Relaxed structures from a DFT study of the 1/2⟨110⟩ edge dislocation in Pt (Fm-3m)

They can include metastable forms and reference structures, such as a clean host or a free molecule. Learned potentials proposed many of the starting structures, and made any amorphous part.

A clean dipole's atoms and cell (Pt372), relaxed in PBEsol:
372
Lattice="43.3989 0 0 0.0757 27.0599 2.4003 0 0 4.8006" pbc="T T T"
Pt 11.007 1.355 0.73
Pt 22.715 1.383 0.723
Pt 13.918 1.498 0.699
Pt 19.794 1.528 0.688
Pt 16.853 1.587 0.669
Pt 2.112 7.581 0.749
Pt 4.876 7.714 0.742
Pt 28.916 7.715 0.745
Pt 7.623 7.859 0.75
Pt 37.143 0.643 0.844
Pt 34.267 0.748 0.821
Pt 40.01 0.651 0.841
Pt 42.886 0.759 0.819
Pt 2.367 0.903 0.799
Pt 31.383 0.898 0.798
Pt 5.245 1.054 0.78
Pt 28.498 1.06 0.777
Pt 8.12 1.206 0.757
Pt 25.613 1.223 0.751
Pt 37.209 7.41 0.773
Pt 39.974 7.413 0.772
Pt 34.443 7.469 0.764
Pt 42.741 7.475 0.762
Pt 31.676 7.577 0.751
Pt 26.179 7.868 0.758
Pt 10.334 8.002 0.785
Pt 23.482 8.02 0.802
Pt 12.996 8.132 0.852
Pt 20.835 8.148 0.88
Pt 15.617 8.183 0.944
Pt 18.223 8.167 0.966
Pt 21.368 3.637 1.442
Pt 15.316 3.729 1.393
Pt 18.371 3.744 1.372
Pt 6.57 3.329 1.538
Pt 27.18 3.337 1.531
Pt 9.446 3.476 1.507
Pt 24.291 3.494 1.496
Pt 12.35 3.611 1.46
Pt 38.612 16.54 1.504
Pt 35.921 16.567 1.523
Pt 41.305 16.568 1.528
Pt 33.225 16.665 1.549
Pt 35.752 2.921 1.602
Pt 38.578 2.879 1.612
Pt 41.406 2.929 1.6
Pt 0.851 3.042 1.58
Pt 32.91 3.034 1.58
Pt 3.706 3.182 1.56
Pt 30.051 3.18 1.557
Pt 35.86 9.707 1.567
Pt 38.599 9.679 1.569
Pt 41.338 9.711 1.566
Pt 0.677 9.795 1.561
Pt 33.124 9.792 1.564
Pt 3.408 9.92 1.56
Pt 30.398 9.92 1.565
Pt 6.126 10.07 1.57
Pt 27.685 10.079 1.578
Pt 8.829 10.229 1.595
Pt 24.988 10.248 1.604
Pt 11.522 10.38 1.624
Pt 22.297 10.401 1.631
Pt 14.217 10.484 1.649
Pt 0.602 16.667 1.553
Pt 3.294 16.816 1.582
Pt 30.535 16.82 1.576
Pt 5.997 16.975 1.608
Pt 27.837 16.989 1.602
Pt 8.714 17.126 1.619
Pt 25.123 17.146 1.614
Pt 11.444 17.254 1.618
Pt 14.181 17.341 1.613
Pt 22.395 17.272 1.614
Pt 16.921 17.377 1.61
Pt 19.66 17.353 1.611
Pt 16.912 10.516 1.674
Pt 19.602 10.493 1.658
Pt 16.832 5.876 1.987
Pt 19.987 5.846 2.11
Pt 13.687 5.837 2.172
Pt 37.307 18.887 2.217
Pt 39.912 18.876 2.229
Pt 5.02 5.47 2.333
Pt 28.748 5.469 2.329
Pt 7.856 5.61 2.31
Pt 25.903 5.617 2.302
Pt 10.727 5.739 2.272
Pt 23.009 5.753 2.253
Pt 34.693 18.915 2.306
Pt 42.531 18.917 2.32
Pt 37.187 5.144 2.386
Pt 39.981 5.148 2.386
Pt 34.387 5.212 2.373
Pt 42.782 5.22 2.372
Pt 2.197 5.334 2.353
Pt 31.574 5.328 2.352
Pt 34.522 12.029 2.371
Pt 37.244 11.969 2.369
Pt 39.966 11.97 2.369
Pt 42.689 12.031 2.37
Pt 2.009 12.143 2.372
Pt 31.806 12.142 2.374
Pt 4.72 12.291 2.379
Pt 29.098 12.297 2.382
Pt 7.426 12.452 2.392
Pt 26.394 12.468 2.395
Pt 10.131 12.608 2.405
Pt 23.69 12.629 2.407
Pt 12.842 12.731 2.414
Pt 20.98 12.746 2.415
Pt 15.556 12.798 2.42
Pt 18.267 12.803 2.421
Pt 1.791 19.045 2.39
Pt 32.043 19.047 2.38
Pt 4.499 19.188 2.428
Pt 29.343 19.199 2.422
Pt 7.244 19.332 2.438
Pt 26.603 19.352 2.433
Pt 10.007 19.467 2.431
Pt 23.842 19.488 2.426
Pt 12.776 19.576 2.418
Pt 15.544 19.641 2.407
Pt 18.309 19.648 2.405
Pt 21.075 19.593 2.413
Pt 3.991 25.84 2.425
Pt 29.897 25.844 2.425
Pt 6.867 25.992 2.401
Pt 27.012 26.007 2.399
Pt 9.744 26.143 2.382
Pt 24.127 26.169 2.378
Pt 12.625 26.288 2.362
Pt 21.243 26.317 2.356
Pt 35.714 25.537 2.489
Pt 38.654 25.468 2.51
Pt 41.59 25.551 2.483
Pt 1.103 25.691 2.451
Pt 32.794 25.684 2.453
Pt 9.562 1.281 3.144
Pt 24.166 1.304 3.138
Pt 12.459 1.429 3.116
Pt 21.256 1.46 3.107
Pt 15.383 1.555 3.08
Pt 18.325 1.577 3.073
Pt 3.495 7.646 3.145
Pt 30.295 7.643 3.147
Pt 6.253 7.786 3.143
Pt 27.543 7.791 3.148
Pt 38.576 0.63 3.247
Pt 35.707 0.686 3.233
Pt 41.447 0.698 3.23
Pt 0.927 0.829 3.209
Pt 32.826 0.82 3.209
Pt 3.807 0.978 3.191
Pt 29.94 0.979 3.188
Pt 6.682 1.13 3.169
Pt 27.056 1.142 3.165
Pt 35.826 7.433 3.17
Pt 38.591 7.403 3.174
Pt 41.357 7.437 3.169
Pt 0.727 7.524 3.156
Pt 33.059 7.518 3.158
Pt 8.984 7.931 3.164
Pt 24.824 7.945 3.176
Pt 11.672 8.07 3.215
Pt 22.153 8.091 3.238
Pt 38.61 14.248 3.158
Pt 35.898 14.278 3.161
Pt 41.322 14.28 3.161
Pt 0.637 14.372 3.168
Pt 33.185 14.371 3.168
Pt 3.345 14.513 3.179
Pt 30.479 14.516 3.178
Pt 6.05 14.674 3.193
Pt 27.776 14.687 3.191
Pt 8.757 14.832 3.204
Pt 25.071 14.852 3.202
Pt 11.472 14.967 3.209
Pt 22.358 14.985 3.206
Pt 14.192 15.058 3.21
Pt 16.915 15.095 3.211
Pt 19.638 15.069 3.209
Pt 8.508 21.647 3.239
Pt 25.352 21.669 3.236
Pt 11.327 21.776 3.219
Pt 22.533 21.798 3.214
Pt 14.135 21.875 3.2
Pt 16.932 21.919 3.191
Pt 19.727 21.891 3.197
Pt 14.31 8.174 3.297
Pt 19.526 8.175 3.328
Pt 43.314 21.255 3.35
Pt 2.828 21.37 3.288
Pt 31.044 21.378 3.293
Pt 5.679 21.507 3.259
Pt 28.184 21.523 3.26
Pt 16.92 8.164 3.373
Pt 33.977 21.257 3.368
Pt 40.239 21.189 3.526
Pt 37.094 21.189 3.562
Pt 13.823 3.675 3.829
Pt 19.882 3.703 3.809
Pt 16.837 3.752 3.764
Pt 5.136 3.255 3.95
Pt 28.617 3.258 3.945
Pt 8.006 3.403 3.924
Pt 25.738 3.416 3.916
Pt 10.893 3.546 3.886
Pt 22.836 3.567 3.872
Pt 37.268 16.547 3.909
Pt 39.957 16.547 3.914
Pt 34.572 16.606 3.937
Pt 42.654 16.608 3.941
Pt 37.167 2.888 4.01
Pt 39.991 2.893 4.009
Pt 34.333 2.972 3.992
Pt 42.826 2.981 3.99
Pt 2.277 3.11 3.97
Pt 31.482 3.104 3.969
Pt 34.491 9.743 3.966
Pt 37.229 9.686 3.969
Pt 39.969 9.688 3.968
Pt 42.708 9.747 3.964
Pt 2.044 9.854 3.96
Pt 31.76 9.851 3.964
Pt 4.769 9.993 3.963
Pt 29.039 9.997 3.969
Pt 7.479 10.15 3.981
Pt 26.335 10.164 3.99
Pt 10.177 10.307 4.01
Pt 23.643 10.33 4.019
Pt 12.869 10.441 4.036
Pt 20.95 10.457 4.044
Pt 1.948 16.738 3.967
Pt 31.88 16.738 3.962
Pt 4.644 16.896 3.997
Pt 29.188 16.905 3.991
Pt 7.354 17.053 4.016
Pt 26.482 17.07 4.01
Pt 10.077 17.194 4.02
Pt 23.761 17.214 4.015
Pt 12.812 17.303 4.016
Pt 21.028 17.319 4.012
Pt 15.551 17.367 4.011
Pt 18.29 17.373 4.01
Pt 6.976 23.791 4.032
Pt 26.894 23.81 4.032
Pt 9.836 23.937 4.011
Pt 24.03 23.962 4.008
Pt 12.687 24.068 3.991
Pt 21.18 24.092 3.985
Pt 15.523 24.16 3.972
Pt 18.347 24.171 3.968
Pt 15.566 10.508 4.064
Pt 18.255 10.511 4.072
Pt 1.217 23.501 4.097
Pt 32.672 23.499 4.103
Pt 4.106 23.643 4.058
Pt 29.771 23.651 4.061
Pt 38.661 23.304 4.217
Pt 35.622 23.361 4.166
Pt 41.681 23.373 4.154
Pt 18.398 5.87 4.407
Pt 15.251 5.865 4.468
Pt 12.191 5.795 4.637
Pt 21.526 5.807 4.602
Pt 38.609 18.894 4.605
Pt 3.607 5.4 4.743
Pt 30.163 5.397 4.741
Pt 6.435 5.54 4.723
Pt 27.329 5.543 4.717
Pt 9.284 5.677 4.694
Pt 24.466 5.688 4.682
Pt 36.003 18.882 4.658
Pt 41.218 18.879 4.675
Pt 33.374 18.976 4.747
Pt 16.936 26.425 4.732
Pt 19.804 26.377 4.744
Pt 38.584 5.137 4.788
Pt 35.788 5.17 4.781
Pt 41.38 5.176 4.78
Pt 0.789 5.273 4.763
Pt 32.982 5.266 4.763
Pt 35.883 11.992 4.77
Pt 38.605 11.961 4.769
Pt 41.328 11.994 4.769
Pt 0.65 12.081 4.771
Pt 33.163 12.079 4.773
Pt 3.365 12.214 4.775
Pt 30.451 12.216 4.778
Pt 6.073 12.371 4.785
Pt 27.746 12.382 4.789
Pt 8.778 12.532 4.799
Pt 25.043 12.552 4.802
Pt 11.486 12.675 4.811
Pt 22.336 12.694 4.812
Pt 14.199 12.772 4.818
Pt 16.912 12.809 4.821
Pt 19.623 12.783 4.819
Pt 0.455 18.977 4.759
Pt 3.139 19.115 4.813
Pt 30.699 19.122 4.806
Pt 5.868 19.26 4.836
Pt 27.977 19.277 4.831
Pt 8.624 19.402 4.836
Pt 25.224 19.423 4.831
Pt 11.391 19.525 4.825
Pt 22.459 19.546 4.82
Pt 14.16 19.615 4.812
Pt 19.692 19.628 4.808
Pt 16.927 19.653 4.805
Pt 2.549 25.765 4.838
Pt 31.343 25.764 4.839
Pt 5.429 25.916 4.813
Pt 28.454 25.926 4.812
Pt 8.305 26.068 4.791
Pt 25.569 26.089 4.789
Pt 11.184 26.218 4.773
Pt 22.684 26.247 4.768
Pt 14.064 26.351 4.751
Pt 37.181 25.485 4.905
Pt 40.125 25.496 4.901
Pt 34.251 25.606 4.869
Pt 43.049 25.618 4.865
Pt 34.541 14.317 5.564
Pt 37.254 14.255 5.559
Pt 39.966 14.256 5.559
Pt 42.679 14.319 5.564
Pt 1.991 14.438 5.573
Pt 31.831 14.438 5.573
Pt 4.697 14.593 5.586
Pt 29.128 14.6 5.585
Pt 7.403 14.755 5.6
Pt 26.424 14.771 5.597
Pt 10.114 14.904 5.607
Pt 23.715 14.924 5.605
Pt 12.831 15.019 5.61
Pt 20.998 15.034 5.608
Pt 15.554 15.084 5.611
Pt 18.277 15.09 5.61
Pt 7.095 21.577 5.649
Pt 26.766 21.597 5.648
Pt 9.919 21.714 5.629
Pt 23.94 21.737 5.625
Pt 12.733 21.83 5.609
Pt 15.535 21.906 5.594
Pt 18.329 21.914 5.592
Pt 21.128 21.851 5.605
Pt 1.383 21.308 5.712
Pt 32.498 21.313 5.721
Pt 4.257 21.437 5.672
Pt 29.609 21.449 5.675
Pt 41.811 21.215 5.819
Pt 35.505 21.215 5.854
Pt 38.662 21.18 5.995
Pt 5.542 23.717 6.444
Pt 28.331 23.73 6.445
Pt 8.407 23.865 6.422
Pt 25.46 23.887 6.42
Pt 11.263 24.005 6.401
Pt 22.603 24.031 6.397
Pt 14.107 24.121 6.381
Pt 19.761 24.141 6.375
Pt 16.936 24.177 6.367
Pt 34.138 23.429 6.532
Pt 43.157 23.436 6.524
Pt 2.665 23.57 6.476
Pt 31.218 23.573 6.48
Pt 37.128 23.316 6.603
Pt 40.186 23.323 6.591
Pt 15.502 26.401 7.14
Pt 18.368 26.417 7.135

A clean dipole's atoms and cell (Pt372), relaxed in PBEsol:
372
Lattice="43.3988 0 0 0.072 27.0599 2.4003 0 0 4.8006" pbc="T T T"
Pt 17.377 1.238 0.74
Pt 2.77 1.322 0.726
Pt 14.475 1.398 0.71
Pt 5.677 1.467 0.696
Pt 11.55 1.536 0.673
Pt 8.608 1.572 0.663
Pt 37.293 7.55 0.744
Pt 23.459 7.584 0.742
Pt 20.701 7.727 0.737
Pt 40.058 7.681 0.735
Pt 42.808 7.825 0.739
Pt 28.91 0.64 0.834
Pt 31.776 0.628 0.837
Pt 34.651 0.726 0.815
Pt 26.033 0.757 0.81
Pt 23.148 0.911 0.788
Pt 37.532 0.867 0.794
Pt 40.409 1.019 0.775
Pt 20.263 1.074 0.766
Pt 43.285 1.171 0.752
Pt 28.991 7.402 0.766
Pt 31.756 7.395 0.766
Pt 34.523 7.449 0.757
Pt 26.225 7.471 0.755
Pt 17.968 7.881 0.754
Pt 2.127 7.97 0.769
Pt 15.279 8.032 0.803
Pt 4.797 8.104 0.832
Pt 7.423 8.174 0.921
Pt 12.639 8.15 0.884
Pt 10.029 8.153 0.963
Pt 13.121 3.649 1.424
Pt 7.062 3.705 1.397
Pt 10.108 3.74 1.356
Pt 21.819 3.192 1.546
Pt 41.735 3.295 1.533
Pt 1.21 3.442 1.504
Pt 18.945 3.35 1.519
Pt 16.053 3.507 1.481
Pt 4.108 3.581 1.46
Pt 30.405 16.528 1.497
Pt 33.097 16.546 1.517
Pt 27.712 16.564 1.521
Pt 35.793 16.634 1.542
Pt 25.018 16.674 1.546
Pt 27.525 2.922 1.592
Pt 30.352 2.865 1.605
Pt 33.178 2.903 1.596
Pt 24.679 3.043 1.57
Pt 36.019 3.01 1.576
Pt 38.873 3.147 1.556
Pt 27.646 9.704 1.56
Pt 30.385 9.666 1.562
Pt 33.125 9.689 1.56
Pt 24.912 9.796 1.557
Pt 35.863 9.767 1.555
Pt 22.187 9.932 1.558
Pt 38.595 9.887 1.552
Pt 41.315 10.034 1.56
Pt 19.477 10.094 1.573
Pt 0.622 10.194 1.582
Pt 3.316 10.348 1.611
Pt 16.781 10.263 1.6
Pt 14.091 10.41 1.626
Pt 6.01 10.463 1.636
Pt 22.327 16.834 1.574
Pt 38.485 16.779 1.57
Pt 41.185 16.939 1.597
Pt 19.627 17.003 1.598
Pt 0.501 17.093 1.61
Pt 3.23 17.226 1.61
Pt 16.911 17.158 1.607
Pt 5.966 17.321 1.605
Pt 14.181 17.278 1.605
Pt 8.706 17.366 1.602
Pt 11.445 17.351 1.602
Pt 8.705 10.505 1.663
Pt 11.394 10.49 1.653
Pt 8.556 5.865 1.995
Pt 11.707 5.846 2.066
Pt 5.429 5.815 2.188
Pt 14.764 5.761 2.232
Pt 29.112 18.869 2.221
Pt 31.717 18.868 2.212
Pt 23.348 5.337 2.341
Pt 37.37 5.302 2.348
Pt 40.191 5.436 2.328
Pt 20.52 5.481 2.318
Pt 17.671 5.629 2.288
Pt 43.025 5.577 2.306
Pt 2.488 5.71 2.271
Pt 26.494 18.919 2.312
Pt 34.332 18.889 2.301
Pt 13.005 26.328 2.344
Pt 28.965 5.137 2.378
Pt 31.759 5.129 2.38
Pt 26.163 5.215 2.363
Pt 34.558 5.192 2.368
Pt 26.311 12.03 2.365
Pt 29.032 11.961 2.362
Pt 31.755 11.953 2.362
Pt 34.478 12.005 2.362
Pt 37.197 12.11 2.364
Pt 23.596 12.151 2.368
Pt 20.889 12.311 2.376
Pt 39.909 12.254 2.37
Pt 42.616 12.415 2.382
Pt 18.186 12.483 2.389
Pt 1.922 12.574 2.395
Pt 15.481 12.64 2.4
Pt 4.632 12.705 2.405
Pt 12.77 12.749 2.408
Pt 7.346 12.782 2.411
Pt 10.058 12.797 2.412
Pt 36.983 19.011 2.375
Pt 23.836 19.058 2.382
Pt 21.129 19.212 2.419
Pt 39.684 19.153 2.417
Pt 42.425 19.298 2.429
Pt 1.787 19.436 2.424
Pt 18.384 19.364 2.425
Pt 15.622 19.497 2.416
Pt 4.556 19.551 2.411
Pt 7.324 19.625 2.399
Pt 10.09 19.642 2.396
Pt 12.855 19.595 2.403
Pt 24.551 25.696 2.441
Pt 36.261 25.656 2.448
Pt 39.152 25.805 2.421
Pt 21.657 25.858 2.413
Pt 18.773 26.022 2.388
Pt 42.029 25.956 2.396
Pt 1.506 26.109 2.376
Pt 15.887 26.184 2.367
Pt 4.387 26.257 2.357
Pt 27.468 25.544 2.475
Pt 30.405 25.454 2.503
Pt 33.344 25.518 2.482
Pt 1.326 1.247 3.14
Pt 15.929 1.318 3.125
Pt 4.22 1.395 3.112
Pt 7.139 1.529 3.077
Pt 13.015 1.473 3.093
Pt 10.08 1.576 3.062
Pt 24.841 7.523 3.149
Pt 38.676 7.613 3.138
Pt 22.078 7.653 3.138
Pt 19.33 7.803 3.142
Pt 41.436 7.752 3.134
Pt 30.343 0.617 3.24
Pt 27.472 0.691 3.223
Pt 33.212 0.668 3.227
Pt 24.591 0.831 3.198
Pt 36.091 0.794 3.204
Pt 38.971 0.943 3.186
Pt 21.705 0.992 3.178
Pt 41.847 1.095 3.165
Pt 18.821 1.156 3.153
Pt 27.608 7.429 3.162
Pt 30.374 7.391 3.168
Pt 33.139 7.415 3.163
Pt 35.908 7.495 3.151
Pt 0.774 7.898 3.15
Pt 3.469 8.039 3.197
Pt 16.617 7.958 3.174
Pt 13.954 8.1 3.24
Pt 30.399 14.235 3.151
Pt 27.687 14.275 3.155
Pt 33.112 14.258 3.153
Pt 35.825 14.341 3.16
Pt 24.976 14.378 3.162
Pt 22.27 14.53 3.173
Pt 38.534 14.477 3.17
Pt 41.239 14.637 3.183
Pt 19.567 14.702 3.186
Pt 0.548 14.798 3.195
Pt 3.26 14.939 3.2
Pt 16.861 14.865 3.195
Pt 5.98 15.037 3.201
Pt 14.147 14.992 3.198
Pt 8.703 15.083 3.202
Pt 11.426 15.067 3.201
Pt 19.952 21.535 3.248
Pt 0.279 21.614 3.233
Pt 3.1 21.746 3.213
Pt 17.122 21.68 3.225
Pt 14.305 21.806 3.203
Pt 5.91 21.852 3.194
Pt 8.708 21.907 3.183
Pt 11.502 21.89 3.186
Pt 6.114 8.154 3.274
Pt 11.332 8.166 3.332
Pt 25.723 21.26 3.343
Pt 37.99 21.338 3.287
Pt 22.806 21.388 3.279
Pt 40.847 21.473 3.255
Pt 8.727 8.16 3.358
Pt 35.063 21.228 3.359
Pt 28.809 21.182 3.526
Pt 31.956 21.171 3.55
Pt 5.576 3.645 3.831
Pt 8.573 3.739 3.762
Pt 11.628 3.71 3.788
Pt 40.303 3.22 3.945
Pt 20.384 3.271 3.934
Pt 17.502 3.43 3.902
Pt 43.17 3.369 3.92
Pt 2.655 3.514 3.885
Pt 14.595 3.579 3.855
Pt 29.06 16.539 3.906
Pt 31.749 16.53 3.903
Pt 26.364 16.61 3.934
Pt 34.446 16.581 3.931
Pt 28.94 2.883 4.002
Pt 31.764 2.873 4.004
Pt 26.104 2.977 3.981
Pt 34.597 2.951 3.986
Pt 23.251 3.115 3.958
Pt 37.445 3.076 3.966
Pt 26.278 9.744 3.959
Pt 29.015 9.678 3.962
Pt 31.755 9.67 3.962
Pt 34.494 9.722 3.958
Pt 37.23 9.822 3.953
Pt 23.548 9.86 3.956
Pt 20.83 10.011 3.964
Pt 39.957 9.958 3.954
Pt 42.67 10.114 3.969
Pt 18.128 10.179 3.986
Pt 1.97 10.273 3.997
Pt 15.436 10.342 4.014
Pt 4.662 10.413 4.024
Pt 12.743 10.46 4.039
Pt 37.139 16.703 3.956
Pt 23.673 16.751 3.96
Pt 20.979 16.919 3.988
Pt 39.834 16.859 3.985
Pt 42.541 17.017 4.005
Pt 18.271 17.084 4.004
Pt 1.864 17.163 4.012
Pt 15.547 17.223 4.007
Pt 4.597 17.279 4.008
Pt 12.814 17.321 4.004
Pt 7.336 17.35 4.003
Pt 10.076 17.366 4.001
Pt 21.532 23.664 4.048
Pt 18.657 23.823 4.02
Pt 42.139 23.756 4.027
Pt 1.602 23.904 4.006
Pt 4.454 24.039 3.985
Pt 15.795 23.974 3.996
Pt 7.293 24.14 3.965
Pt 12.947 24.1 3.974
Pt 10.118 24.166 3.958
Pt 7.358 10.493 4.05
Pt 10.049 10.505 4.065
Pt 27.367 23.368 4.147
Pt 24.428 23.509 4.088
Pt 36.374 23.468 4.097
Pt 39.268 23.608 4.056
Pt 30.393 23.291 4.21
Pt 33.429 23.342 4.158
Pt 10.122 5.864 4.381
Pt 6.969 5.848 4.495
Pt 3.945 5.768 4.641
Pt 13.269 5.811 4.57
Pt 30.414 18.883 4.598
Pt 21.936 5.407 4.73
Pt 38.779 5.367 4.738
Pt 41.606 5.506 4.718
Pt 1.052 5.646 4.691
Pt 19.099 5.555 4.705
Pt 16.228 5.698 4.667
Pt 27.806 18.876 4.667
Pt 33.021 18.86 4.654
Pt 35.651 18.945 4.741
Pt 5.826 26.322 4.746
Pt 8.699 26.411 4.725
Pt 11.566 26.383 4.732
Pt 30.362 5.124 4.781
Pt 27.566 5.169 4.772
Pt 33.157 5.153 4.775
Pt 35.963 5.243 4.758
Pt 24.758 5.272 4.753
Pt 30.393 11.948 4.762
Pt 27.671 11.989 4.764
Pt 33.116 11.972 4.762
Pt 24.953 12.085 4.766
Pt 35.838 12.051 4.763
Pt 22.242 12.228 4.772
Pt 38.554 12.179 4.766
Pt 41.263 12.334 4.775
Pt 19.537 12.397 4.783
Pt 0.57 12.497 4.789
Pt 3.276 12.645 4.801
Pt 16.834 12.566 4.795
Pt 14.126 12.702 4.805
Pt 5.988 12.751 4.809
Pt 8.702 12.797 4.813
Pt 11.413 12.781 4.811
Pt 25.172 18.985 4.752
Pt 22.488 19.134 4.805
Pt 38.328 19.081 4.8
Pt 41.051 19.226 4.826
Pt 19.76 19.289 4.825
Pt 0.405 19.369 4.828
Pt 17.005 19.434 4.822
Pt 3.171 19.497 4.818
Pt 5.94 19.594 4.805
Pt 8.707 19.641 4.796
Pt 11.472 19.626 4.799
Pt 14.239 19.552 4.81
Pt 37.709 25.73 4.834
Pt 23.102 25.777 4.827
Pt 20.215 25.94 4.8
Pt 40.591 25.88 4.808
Pt 0.067 26.033 4.786
Pt 17.33 26.103 4.778
Pt 2.946 26.184 4.767
Pt 14.445 26.259 4.756
Pt 28.934 25.484 4.894
Pt 31.877 25.469 4.898
Pt 26.007 25.617 4.857
Pt 34.805 25.583 4.863
Pt 29.044 14.247 5.552
Pt 31.755 14.239 5.552
Pt 26.331 14.319 5.558
Pt 34.469 14.292 5.556
Pt 23.622 14.449 5.567
Pt 37.181 14.404 5.564
Pt 20.919 14.615 5.58
Pt 39.887 14.556 5.577
Pt 42.592 14.719 5.59
Pt 18.215 14.786 5.591
Pt 1.903 14.872 5.598
Pt 15.505 14.934 5.597
Pt 4.62 14.994 5.601
Pt 12.787 15.036 5.6
Pt 7.342 15.067 5.602
Pt 10.065 15.084 5.602
Pt 42.264 21.544 5.644
Pt 18.535 21.609 5.636
Pt 1.691 21.682 5.623
Pt 15.712 21.747 5.614
Pt 4.506 21.804 5.603
Pt 7.31 21.888 5.587
Pt 10.105 21.908 5.583
Pt 12.902 21.855 5.593
Pt 24.253 21.32 5.703
Pt 36.539 21.278 5.714
Pt 39.423 21.404 5.669
Pt 21.374 21.461 5.662
Pt 27.231 21.213 5.815
Pt 33.541 21.192 5.842
Pt 30.386 21.168 5.99
Pt 20.093 23.744 6.433
Pt 40.705 23.682 6.44
Pt 0.172 23.831 6.416
Pt 17.224 23.9 6.408
Pt 3.029 23.974 6.396
Pt 14.369 24.041 6.385
Pt 5.876 24.096 6.375
Pt 11.531 24.143 6.364
Pt 8.706 24.165 6.359
Pt 25.889 23.438 6.515
Pt 34.91 23.404 6.525
Pt 37.825 23.536 6.474
Pt 22.976 23.585 6.466
Pt 28.866 23.312 6.585
Pt 31.925 23.3 6.595
Pt 7.264 26.377 7.134
Pt 10.132 26.414 7.124
